Relaxed structures from a DFT study of these cases:
- an O vacancy with 2 N in place of 2 O beside it near the interface of amorphous Al2O3 on amorphous InGaZn4O7
- an O vacancy near the interface of amorphous Al2O3 on amorphous InGaZn4O7

They can include metastable forms and reference structures, such as a clean host or a free molecule. Learned potentials proposed many of the starting structures, and made any amorphous part.

A periodic cell (Al52Ga11In11N2O152Zn44, charge +1, net moment 1 μB), relaxed in r2SCAN:
272
Lattice="11 0 0 0 11 0 0 0 25.5228" pbc="T T T"
O 2.231 0.324 0.039
Zn 3.618 4.404 0.039
Al 3.672 1.355 0.067
Zn 0.609 1.34 0.226
O 5.574 3.916 0.167
O 8.608 7.749 0.178
Al 10.739 4.58 0.333
Zn 2.304 6.966 0.358
Zn 10.57 7.909 0.396
Zn 5.137 8.639 0.355
Ga 6.7 0.504 0.515
In 7.605 5.815 0.644
O 7.056 9.732 0.578
O 3.254 8.835 0.787
Zn 8.658 2.325 1.429
O 3.024 5.601 1.448
O 6.051 7.196 1.424
O 3.99 1.881 1.729
O 10.453 1.56 1.845
O 6.912 1.368 2.133
O 7.785 4.004 2.072
O 10.883 4.479 2.125
O 0.885 7.616 2.079
In 7.769 8.457 2.129
In 5.735 3.196 2.273
Zn 4.495 6.531 2.377
Zn 1.366 5.716 2.568
O 8.751 6.622 2.603
Zn 2.37 8.901 2.616
Zn 10.711 10.911 2.839
O 9.535 9.375 3.007
Ga 3.056 0.951 3.058
O 1.677 10.678 3.069
Zn 0.331 2.808 3.173
O 4.9 4.881 3.327
Zn 10.475 7.665 3.5
O 3.793 7.896 3.631
In 8.918 4.839 3.682
O 6.946 9.562 3.68
O 2.162 2.435 3.808
O 4.415 10.979 3.831
Zn 6.334 0.607 3.851
O 5.494 2.495 4.404
O 1.922 5.457 4.459
Zn 5.237 8.974 4.452
In 3.428 3.864 4.608
O 10.179 3.385 4.709
Ga 8.638 9.986 4.655
O 10.263 0.165 4.837
O 0.915 8.371 4.83
Zn 5.725 5.761 4.861
O 9.918 6.321 5.121
Zn 2.595 7.291 5.074
Zn 1.031 10.334 5.216
O 7.538 5.015 5.328
O 7.638 0.394 5.418
O 6.329 7.389 5.611
Zn 4.319 0.581 5.689
In 0.339 4.847 5.779
Zn 9.391 1.562 5.948
O 8.884 8.637 5.903
Ga 8.092 6.862 6.026
O 4.604 4.647 6.092
O 2.451 0.322 6.167
In 6.424 3.24 6.196
O 4.967 9.747 6.24
In 10.757 7.972 6.581
O 1.728 3.61 6.742
O 3.213 7.69 6.858
Zn 6.61 10.709 6.948
Zn 1.473 1.675 7.021
O 5.406 1.43 7.101
O 8.166 2.472 7.18
Zn 5.341 8.114 7.252
Zn 2.876 9.62 7.307
O 0.795 9.547 7.387
O 0.465 6.189 7.519
O 10.668 1.504 7.63
O 8.568 6.833 7.885
Zn 4.568 5.062 7.978
O 6.139 3.981 8.249
Zn 2.26 6.829 8.258
O 5.497 6.702 8.547
O 6.708 9.484 8.455
Zn 4.148 1.197 8.568
Zn 9.637 2.86 8.586
Ga 1.828 3.866 8.588
Zn 10.963 10.8 8.57
Zn 6.889 2.266 8.764
Zn 7.183 5.568 8.873
O 3.77 10.308 8.909
O 2.527 2.184 8.965
Zn 10.099 5.728 8.989
O 3.012 5.151 9.148
O 8.681 4.417 9.403
O 0.285 4.04 9.541
In 8.229 8.399 9.456
O 9.501 10.087 9.699
O 2.049 7.806 9.86
O 5.619 1.291 9.959
Zn 5.606 10.184 10.019
O 8.448 1.965 10.135
O 1.077 0.029 10.195
Zn 5.297 7.301 10.33
O 10.097 7.087 10.443
In 2.719 9.623 10.625
O 7.312 6.883 10.677
Ga 8.455 0.258 10.765
In 2.018 1.748 11.004
Ga 8.286 3.616 11.1
Ga 0.807 7.303 11.079
Zn 3.273 5.059 11.173
O 4.635 8.874 11.214
O 7.239 9.98 11.201
Ga 5.311 2.35 11.429
O 6.471 3.794 11.374
Zn 10.828 10.281 11.454
Zn 0.179 4.378 11.575
O 3.635 3.165 11.662
O 3.196 0.252 11.859
O 4.662 6.183 11.863
O 1.532 5.797 11.991
Zn 8.835 6.681 12.047
O 9.361 4.743 12.068
O 0.829 8.822 12.102
O 0.496 2.559 12.184
O 9.464 0.289 12.323
Zn 6.338 5.488 12.304
O 5.513 1.309 12.978
Zn 4.74 7.915 12.967
Zn 7.649 9.607 13.046
O 8.175 2.576 13.232
Ga 9.938 1.906 13.281
Al 3.949 0.474 13.405
O 8.907 8.141 13.493
O 7.524 5.855 13.723
Al 1.965 6.144 13.84
O 3.012 7.569 13.786
Zn 10.833 8.519 13.793
Zn 4.106 3.253 13.95
Zn 1.397 2.577 14.11
O 6.307 8.38 14.123
O 2.573 4.48 14.157
O 3.053 1.639 14.291
Zn 8.638 4.35 14.288
O 0.336 6.716 14.318
O 0.081 1.074 14.384
Ga 6.826 1.859 14.375
O 10.423 3.629 14.429
O 4.196 9.989 14.355
O 7.17 10.817 14.621
Al 7.698 7.306 14.83
O 1.224 9.567 14.831
Al 2.848 8.894 14.931
N 5.525 3.001 15.295
Al 5.767 9.775 15.28
Al 0.34 10.894 15.586
O 8.037 1.797 15.933
Al 6.06 4.762 15.917
Al 2.785 4.562 16.039
O 4.412 5.382 15.956
O 2.063 6.185 16.047
O 9.69 10.186 15.965
Al 8.173 0.082 16.126
Al 10.819 3.792 16.109
O 6.701 6.467 16.14
Al 0.395 6.746 16.092
O 1.535 3.247 16.162
O 9.093 7.42 16.209
N 7.914 4.444 16.332
O 5.423 0.165 16.55
O 3.332 8.451 16.558
O 6.544 8.961 16.677
Al 5.07 1.888 16.842
O 10.573 5.394 16.798
O 0.949 0.547 17.018
O 0.467 8.231 17.107
Al 9.787 8.809 17.083
O 10.019 2.854 17.276
Al 1.724 1.998 17.443
Al 8.889 5.66 17.421
Al 3.58 6.427 17.357
Al 8.169 2.7 17.493
O 3.471 1.646 17.726
Al 6.463 7.474 17.747
O 3.098 4.651 17.842
Al 2.09 8.687 17.837
O 7.784 10.947 17.848
O 6.28 2.652 18.008
Al 6.129 10.269 18.006
O 5.104 6.482 18.349
O 7.835 6.629 18.523
O 2.567 7.205 18.613
O 9.567 9.427 18.716
O 2.394 10.122 18.785
O 1.224 2.887 18.891
O 9.221 4.591 18.995
O 5.889 8.819 19.017
O 8.847 1.937 19.083
Al 10.307 3.092 19.095
Al 3.467 0.505 19.17
Al 9.007 0.162 19.259
O 5.229 0.274 19.299
Al 2.569 4.148 19.43
Al 5.826 3.127 19.651
O 4.017 3.077 20.043
O 6.529 4.717 20.027
O 1.217 5.283 20.027
Al 5.267 5.953 20.036
Al 8.249 5.63 20.081
O 0.858 8.454 20.09
Al 10.128 8.523 20.096
O 10.764 0.281 20.245
Al 2.123 6.955 20.309
O 9.429 7.005 20.437
Al 1.312 10.198 20.36
O 3.651 5.578 20.603
Al 5.067 8.668 20.571
O 7.839 10.808 20.584
O 2.557 0.494 20.734
Al 6.2 0.387 20.882
O 10.627 3.053 20.918
O 3.357 8.353 20.983
O 6.015 2.123 21.101
O 5.913 7.187 21.154
Al 0.659 4.389 21.416
O 5.355 10.02 21.636
Al 10.824 1.448 21.659
O 9.626 9.203 21.662
Al 4.354 2.647 21.807
O 2.268 3.772 22.032
O 8.444 5.546 21.984
O 1.893 6.628 22.118
Al 9.096 7.284 22.171
Al 8.486 10.494 22.24
O 1.055 10.084 22.317
Al 2.443 0.343 22.535
O 9.318 1.145 22.531
Al 3.359 5.338 22.489
O 4.06 1.166 22.739
Al 3.028 8.082 22.745
O 4.787 4.093 22.79
O 1.154 1.625 22.917
O 6.9 0.351 22.983
O 10.854 4.816 22.955
O 7.704 7.942 22.986
O 4.276 6.841 23.138
Al 6.04 7.228 23.055
Al 9.014 4.59 23.32
O 10.504 7.492 23.264
Al 10.697 9.319 23.339
O 7.615 3.388 23.393
Al 5.133 10.59 23.378
O 3.326 9.872 23.493
Al 7.974 1.674 23.557
Al 0.885 6.354 23.648
Al 1.721 3.259 23.765
O 9.028 9.951 23.9
Al 6.098 4.224 23.988
O 2.352 5.095 24.082
O 5.824 8.88 24.078
O 6.598 5.889 24.187
O 2.004 7.871 24.216
Al 7.763 8.887 24.548
O 3.097 2.736 24.755
Al 2.183 9.586 25.008
O 5.102 0.426 25.091
O 0.463 3.159 25.101
O 9.129 4.741 25.112
O 0.362 9.548 25.057
O 8.068 1.489 25.287
O 0.407 6.147 25.418

A periodic cell (Al52Ga11In11N2O152Zn44, charge +1, net moment 1 μB), relaxed in r2SCAN:
272
Lattice="11 0 0 0 11 0 0 0 25.5228" pbc="T T T"
O 2.209 0.336 0.026
Zn 3.616 4.421 0.04
Al 3.65 1.367 0.059
Zn 0.577 1.337 0.191
O 5.569 3.932 0.164
O 8.581 7.758 0.169
Al 10.71 4.591 0.356
Zn 2.279 6.976 0.363
Zn 10.539 7.913 0.41
Zn 5.113 8.645 0.379
Ga 6.669 0.511 0.521
In 7.573 5.82 0.648
O 7.028 9.741 0.59
O 3.232 8.849 0.788
Zn 8.639 2.317 1.418
O 3.015 5.613 1.437
O 6.033 7.204 1.43
O 3.989 1.885 1.716
O 10.44 1.562 1.824
O 6.901 1.371 2.132
O 7.78 3.995 2.056
O 10.87 4.481 2.146
O 0.891 7.611 2.078
In 7.764 8.454 2.123
In 5.73 3.203 2.27
Zn 4.483 6.526 2.38
Zn 1.376 5.707 2.57
O 8.724 6.609 2.571
Zn 2.378 8.899 2.615
Zn 10.703 10.9 2.778
Ga 3.069 0.958 3.045
O 9.551 9.358 2.973
O 1.679 10.685 3.038
Zn 0.342 2.78 3.16
O 4.88 4.876 3.316
Zn 10.489 7.662 3.493
In 8.951 4.82 3.637
O 3.808 7.912 3.617
O 6.969 9.586 3.661
O 2.167 2.424 3.806
O 4.41 10.985 3.834
Zn 6.325 0.627 3.861
O 5.505 2.514 4.382
O 1.957 5.459 4.442
Zn 5.279 8.957 4.43
In 3.439 3.839 4.646
Ga 8.66 10.004 4.624
O 10.199 3.363 4.7
O 10.29 0.164 4.79
Zn 5.745 5.745 4.824
O 0.945 8.39 4.824
O 9.958 6.319 5.048
Zn 2.618 7.293 5.057
Zn 1.071 10.348 5.095
O 7.569 5.008 5.274
O 7.678 0.427 5.38
O 6.356 7.378 5.556
Zn 4.294 0.505 5.714
In 0.381 4.816 5.736
Zn 9.424 1.571 5.909
Ga 8.129 6.849 5.914
O 8.912 8.644 5.862
O 4.642 4.66 6.089
O 2.429 0.221 6.183
In 6.447 3.239 6.175
O 5.076 9.744 6.207
In 10.785 7.958 6.555
O 1.815 3.56 6.657
O 3.25 7.711 6.827
Zn 6.649 10.77 6.922
O 5.403 1.447 7.048
Zn 1.499 1.632 7.012
O 8.198 2.483 7.145
Zn 5.314 8.112 7.204
O 0.56 6.156 7.417
Zn 2.798 9.585 7.398
O 10.686 1.464 7.592
O 0.785 9.427 7.551
O 8.669 6.813 7.752
Zn 4.643 5.091 7.976
O 6.212 4.014 8.222
Zn 2.324 6.78 8.212
Zn 9.683 2.857 8.545
Ga 1.944 3.823 8.513
O 5.565 6.744 8.52
O 6.764 9.625 8.474
Zn 4.208 1.186 8.559
Zn 10.997 10.815 8.605
Zn 6.965 2.307 8.755
Zn 7.261 5.594 8.833
O 2.542 2.114 8.896
Zn 10.197 5.686 8.874
O 3.848 10.292 8.9
O 3.083 5.109 9.129
In 8.326 8.443 9.129
O 0.351 3.995 9.394
O 8.744 4.448 9.38
O 9.479 10.092 9.712
O 5.649 1.413 9.932
O 2.371 7.702 9.853
O 8.532 2.009 10.071
Zn 5.667 10.246 10.066
O 10.393 7.11 10.191
O 1.142 10.979 10.211
Zn 5.424 7.315 10.336
O 7.459 7.049 10.469
In 2.813 9.602 10.635
Ga 8.525 0.336 10.812
In 2.091 1.702 10.974
Ga 1.035 7.256 10.999
Ga 8.363 3.62 11.106
Zn 3.388 5.1 11.227
O 4.739 8.857 11.252
Ga 5.342 2.475 11.382
O 6.553 3.889 11.416
Zn 0.324 4.388 11.357
Zn 10.811 10.037 11.361
O 7.077 10.464 11.416
O 3.649 3.182 11.547
Zn 9.014 6.881 11.655
O 3.44 0.293 11.758
O 9.508 4.895 11.878
O 4.861 6.166 11.911
O 1.618 5.764 11.991
O 1.115 8.799 11.995
O 0.613 2.634 12.12
O 9.718 0.341 12.208
Zn 6.508 5.488 12.519
O 9.272 8.476 12.725
O 8.339 2.505 12.911
Zn 7.654 9.463 12.925
Zn 4.676 7.868 12.98
O 5.502 1.614 13.137
Ga 10.111 1.938 13.131
Al 3.987 0.473 13.386
Zn 10.95 8.572 13.646
Zn 9.588 5.252 13.823
O 7.817 6.031 13.758
O 2.939 7.547 13.822
Ga 7.157 1.668 14.039
Al 1.923 6.08 13.972
Zn 1.455 2.715 14.12
Zn 4.165 3.136 14.063
O 2.642 4.443 14.12
O 6.359 8.378 14.105
O 2.992 1.565 14.212
O 0.132 6.649 14.166
O 4.203 9.962 14.335
O 0.101 1.217 14.433
O 10.474 3.7 14.39
O 7.191 10.77 14.517
O 1.179 9.591 14.8
Al 2.803 8.897 14.937
Al 7.552 7.3 14.989
Al 5.775 9.797 15.258
Al 0.319 10.96 15.551
O 7.867 1.819 15.771
N 4.778 3.358 15.867
O 4.257 5.837 15.934
O 1.758 6.027 15.9
O 9.093 7.701 15.857
Al 2.963 4.496 16.028
Al 0.129 6.734 16.004
O 9.665 10.33 15.973
Al 8.099 0.096 16.072
Al 10.767 3.753 16.108
O 1.506 3.259 16.201
O 6.648 6.52 16.229
Al 5.762 4.927 16.319
O 5.378 0.19 16.526
O 10.17 5.388 16.624
O 3.171 8.447 16.587
O 6.619 9.051 16.672
O 0.923 0.513 17.027
Al 4.9 1.894 16.971
N 7.427 4.215 17.023
Al 9.715 8.893 17.009
O 0.337 8.181 17.084
O 9.897 2.843 17.276
Al 3.509 6.536 17.39
Al 1.656 1.986 17.455
Al 8.008 2.485 17.524
Al 8.707 5.377 17.662
O 7.748 0.127 17.814
O 3.35 1.575 17.849
O 3.085 4.747 17.847
Al 6.467 7.51 17.783
Al 1.919 8.682 17.858
Al 6.1 10.333 18.007
O 6.174 2.39 18.186
O 5.092 6.482 18.369
O 7.849 6.653 18.56
O 2.471 7.227 18.634
O 9.459 9.44 18.682
O 2.276 10.085 18.831
O 1.15 2.923 18.875
O 5.881 8.834 18.991
Al 10.254 3.068 19.125
Al 3.371 0.427 19.222
O 8.813 1.945 19.157
O 9.279 4.617 19.194
O 5.128 0.187 19.35
Al 8.974 0.177 19.291
Al 2.522 4.164 19.39
Al 5.768 3.12 19.721
O 3.958 3.138 20.066
O 6.505 4.718 20.056
O 1.202 5.275 20.057
Al 5.236 5.957 20.064
O 0.766 8.441 20.1
Al 10.035 8.541 20.08
Al 8.22 5.653 20.2
O 10.703 0.259 20.261
Al 2.079 6.956 20.337
Al 1.238 10.17 20.407
O 9.363 7.034 20.492
O 3.62 5.63 20.638
Al 5.03 8.688 20.558
O 7.768 10.805 20.58
O 2.478 0.48 20.776
Al 6.13 0.389 20.913
O 10.629 3.014 20.948
O 3.31 8.377 20.982
O 5.911 2.115 21.159
O 5.887 7.211 21.153
Al 0.649 4.355 21.428
Al 10.788 1.421 21.691
O 9.574 9.22 21.67
O 5.312 10.006 21.667
Al 4.228 2.681 21.839
O 2.268 3.747 22.066
O 8.406 5.58 22.057
O 1.854 6.65 22.137
Al 9.063 7.325 22.215
Al 8.424 10.491 22.248
O 0.993 10.09 22.346
O 9.263 1.138 22.529
Al 3.335 5.366 22.509
Al 2.389 0.343 22.575
O 3.989 1.178 22.771
O 4.752 4.121 22.805
Al 2.99 8.101 22.753
O 6.853 0.352 22.988
O 1.101 1.622 22.968
O 10.839 4.814 22.958
O 7.655 7.989 22.991
O 4.241 6.871 23.147
Al 6.001 7.26 23.069
Al 9.007 4.588 23.345
O 10.468 7.513 23.299
O 7.594 3.401 23.392
Al 10.649 9.338 23.374
Al 5.088 10.59 23.398
O 3.281 9.875 23.501
Al 7.926 1.681 23.553
Al 0.853 6.367 23.662
Al 1.688 3.278 23.796
O 8.989 9.969 23.916
Al 6.079 4.246 23.983
O 2.321 5.115 24.091
O 5.781 8.895 24.101
O 6.56 5.916 24.192
O 1.963 7.886 24.229
Al 7.723 8.908 24.566
O 3.068 2.76 24.774
Al 2.151 9.593 25.024
O 5.075 0.431 25.095
O 0.433 3.175 25.121
O 9.106 4.746 25.127
O 0.327 9.569 25.088
O 8.033 1.492 25.279
O 0.374 6.154 25.43

A periodic cell (Al52Ga11In11N2O152Zn44, charge +2), relaxed in r2SCAN:
272
Lattice="11 0 0 0 11 0 0 0 25.5228" pbc="T T T"
O 2.243 0.332 0.036
Zn 3.638 4.415 0.045
Al 3.686 1.359 0.073
Zn 0.618 1.339 0.242
O 5.599 3.936 0.161
O 8.609 7.737 0.171
Al 10.752 4.575 0.345
Zn 2.296 6.986 0.387
Zn 10.568 7.902 0.408
Zn 5.141 8.637 0.372
Ga 6.708 0.504 0.524
O 7.064 9.732 0.586
In 7.602 5.804 0.651
O 3.26 8.843 0.797
Zn 8.662 2.331 1.424
O 3.029 5.602 1.447
O 6.055 7.193 1.426
O 3.997 1.892 1.731
O 10.454 1.565 1.842
O 6.917 1.377 2.133
O 7.789 4.003 2.075
O 10.891 4.477 2.133
O 0.894 7.616 2.073
In 7.772 8.448 2.135
In 5.74 3.202 2.276
Zn 4.496 6.534 2.38
Zn 1.373 5.712 2.574
O 8.76 6.619 2.593
Zn 2.372 8.909 2.631
Zn 10.711 10.911 2.828
O 9.54 9.373 2.997
Ga 3.059 0.959 3.056
O 1.677 10.688 3.061
Zn 0.333 2.805 3.181
O 4.908 4.884 3.323
Zn 10.484 7.67 3.498
O 3.796 7.899 3.63
In 8.925 4.843 3.681
O 6.949 9.567 3.673
Zn 6.335 0.606 3.843
O 2.163 2.438 3.811
O 4.417 10.982 3.82
O 5.474 2.495 4.41
Zn 5.232 8.991 4.443
O 1.928 5.464 4.46
In 3.433 3.87 4.603
Ga 8.643 9.996 4.643
O 10.181 3.39 4.714
O 10.265 0.174 4.823
O 0.926 8.385 4.818
Zn 5.723 5.783 4.853
O 9.926 6.333 5.112
Zn 2.601 7.295 5.075
Zn 1.037 10.349 5.205
O 7.538 5.036 5.318
O 7.637 0.402 5.402
O 6.33 7.409 5.6
Zn 4.323 0.609 5.676
In 0.344 4.859 5.776
Zn 9.384 1.578 5.919
O 8.892 8.651 5.893
Ga 8.095 6.881 6.005
O 4.602 4.67 6.084
O 2.456 0.34 6.161
In 6.419 3.266 6.18
O 4.95 9.767 6.231
In 10.766 7.988 6.567
O 1.734 3.621 6.741
O 3.21 7.703 6.858
Zn 6.603 10.722 6.925
Zn 1.456 1.693 6.979
O 5.405 1.444 7.112
O 8.152 2.482 7.151
Zn 5.327 8.125 7.23
Zn 2.88 9.636 7.299
O 0.8 9.56 7.382
O 0.471 6.206 7.51
O 10.661 1.516 7.606
O 8.565 6.856 7.867
Zn 4.553 5.07 7.973
O 6.132 3.998 8.236
Zn 2.262 6.842 8.26
O 6.684 9.501 8.432
Zn 9.618 2.877 8.533
O 5.476 6.72 8.535
Zn 4.124 1.209 8.559
Ga 1.826 3.87 8.587
Zn 10.963 10.819 8.554
Zn 6.846 2.257 8.724
Zn 7.17 5.596 8.825
O 3.756 10.32 8.919
O 2.525 2.201 8.993
Zn 10.107 5.748 8.962
O 3.006 5.156 9.154
O 8.678 4.448 9.344
In 8.209 8.422 9.405
O 0.275 4.042 9.526
O 9.491 10.095 9.681
O 2.079 7.803 9.875
O 5.588 1.313 9.966
Zn 5.575 10.203 9.995
O 8.428 1.981 10.078
O 1.06 0.046 10.19
Zn 5.247 7.347 10.298
O 10.123 7.094 10.426
O 7.3 6.905 10.635
In 2.701 9.642 10.638
Ga 8.442 0.283 10.724
In 1.993 1.758 11.013
Ga 8.269 3.635 11.009
Ga 0.825 7.308 11.085
Zn 3.257 5.077 11.179
O 4.623 8.9 11.239
O 7.205 10.027 11.157
O 6.465 3.81 11.348
Ga 5.296 2.373 11.429
Zn 10.798 10.282 11.428
Zn 0.184 4.38 11.533
O 3.623 3.183 11.72
O 4.651 6.206 11.843
O 3.151 0.264 11.899
O 9.355 4.717 12.015
O 1.52 5.793 11.998
Zn 8.861 6.715 11.97
O 0.841 8.851 12.083
O 0.486 2.579 12.215
Zn 6.371 5.559 12.171
O 9.446 0.328 12.286
O 5.453 1.353 13.011
Zn 4.702 7.894 12.973
Zn 7.591 9.638 12.981
O 8.118 2.588 13.226
Ga 9.891 1.922 13.272
Al 3.906 0.465 13.443
O 8.909 8.241 13.386
O 7.589 5.962 13.572
O 2.963 7.551 13.794
Zn 10.831 8.559 13.76
Zn 4.027 3.225 13.915
Al 1.884 6.14 13.877
Zn 1.361 2.572 14.121
Zn 8.645 4.444 14.082
O 2.498 4.454 14.175
O 0.221 6.711 14.237
O 6.295 8.349 14.158
O 0.03 1.087 14.393
O 3.009 1.605 14.371
Ga 6.776 1.905 14.361
O 4.177 9.969 14.391
O 10.307 3.609 14.466
O 7.113 10.798 14.567
Al 7.816 7.362 14.71
Al 2.821 8.864 14.945
O 1.21 9.574 14.865
N 5.431 2.997 15.33
Al 5.765 9.739 15.28
Al 0.322 10.914 15.59
O 7.961 1.781 15.898
Al 5.855 4.732 15.902
O 4.31 5.509 15.884
Al 8.129 0.045 16.021
Al 2.657 4.6 16.03
O 1.882 6.184 15.989
Al 0.166 6.757 16.028
O 9.203 7.528 16.017
O 9.67 10.227 15.975
Al 10.685 3.727 16.146
O 6.863 6.397 16.065
O 1.42 3.245 16.189
N 7.634 4.987 16.238
O 5.431 0.135 16.572
O 3.31 8.377 16.57
O 6.676 8.992 16.696
Al 5.028 1.857 16.843
O 10.448 5.355 16.808
O 0.858 0.579 17.052
O 0.428 8.21 17.126
Al 9.779 8.833 17.063
O 9.732 2.925 17.334
Al 3.569 6.49 17.311
Al 1.706 1.993 17.447
Al 8.851 5.445 17.599
O 3.446 1.621 17.735
Al 8.1 2.116 17.674
O 7.815 0.156 17.83
O 3.094 4.661 17.793
Al 6.531 7.511 17.792
Al 2.037 8.642 17.855
O 6.303 2.577 18.034
Al 6.167 10.308 18.037
O 5.143 6.489 18.277
O 7.888 6.638 18.525
O 2.575 7.177 18.619
O 9.501 9.402 18.718
O 2.39 10.096 18.767
O 1.164 2.911 18.857
O 5.924 8.831 19.012
Al 3.467 0.466 19.173
Al 10.268 3.089 19.162
O 9.206 4.579 19.158
O 5.236 0.265 19.32
O 8.923 1.848 19.272
Al 9.104 0.089 19.389
Al 2.555 4.162 19.392
Al 5.811 3.135 19.66
O 4.003 3.096 20.015
O 6.514 4.732 20.01
O 1.22 5.267 20.034
Al 5.254 5.969 19.997
O 0.856 8.425 20.057
Al 10.127 8.495 20.094
Al 8.217 5.649 20.18
O 10.8 0.221 20.276
Al 2.135 6.933 20.315
Al 1.349 10.146 20.386
O 9.41 7.002 20.475
O 3.65 5.594 20.579
Al 5.072 8.678 20.573
O 7.821 10.749 20.595
O 2.569 0.467 20.733
Al 6.204 0.396 20.944
O 10.672 3.023 20.957
O 3.351 8.368 20.971
O 5.998 2.137 21.099
O 5.924 7.188 21.119
Al 0.691 4.372 21.437
Al 10.846 1.417 21.688
O 9.651 9.201 21.664
O 5.348 10.011 21.652
Al 4.311 2.671 21.805
O 2.31 3.747 22.037
O 8.428 5.565 22.04
O 1.901 6.626 22.117
Al 9.106 7.297 22.207
O 1.089 10.046 22.321
Al 8.477 10.453 22.263
Al 2.463 0.331 22.544
O 9.321 1.111 22.523
Al 3.379 5.348 22.494
O 4.068 1.17 22.728
Al 3.026 8.094 22.745
O 4.804 4.112 22.774
O 1.175 1.602 22.932
O 6.898 0.355 22.961
O 10.867 4.817 22.955
O 7.696 7.988 22.963
O 4.286 6.858 23.11
Al 6.047 7.239 23.054
Al 9.035 4.583 23.342
O 10.515 7.492 23.283
O 7.633 3.384 23.387
Al 10.715 9.315 23.359
Al 5.133 10.581 23.398
O 3.338 9.874 23.503
Al 7.986 1.668 23.553
Al 0.903 6.351 23.662
Al 1.748 3.253 23.783
O 9.037 9.941 23.915
Al 6.114 4.233 23.978
O 2.367 5.094 24.074
O 5.827 8.88 24.092
O 6.606 5.903 24.177
O 2.017 7.869 24.221
Al 7.763 8.886 24.566
O 3.133 2.743 24.753
Al 2.193 9.589 25.022
O 5.114 0.429 25.093
O 0.485 3.159 25.105
O 9.14 4.729 25.127
O 0.374 9.547 25.069
O 8.074 1.48 25.281
O 0.416 6.141 25.422
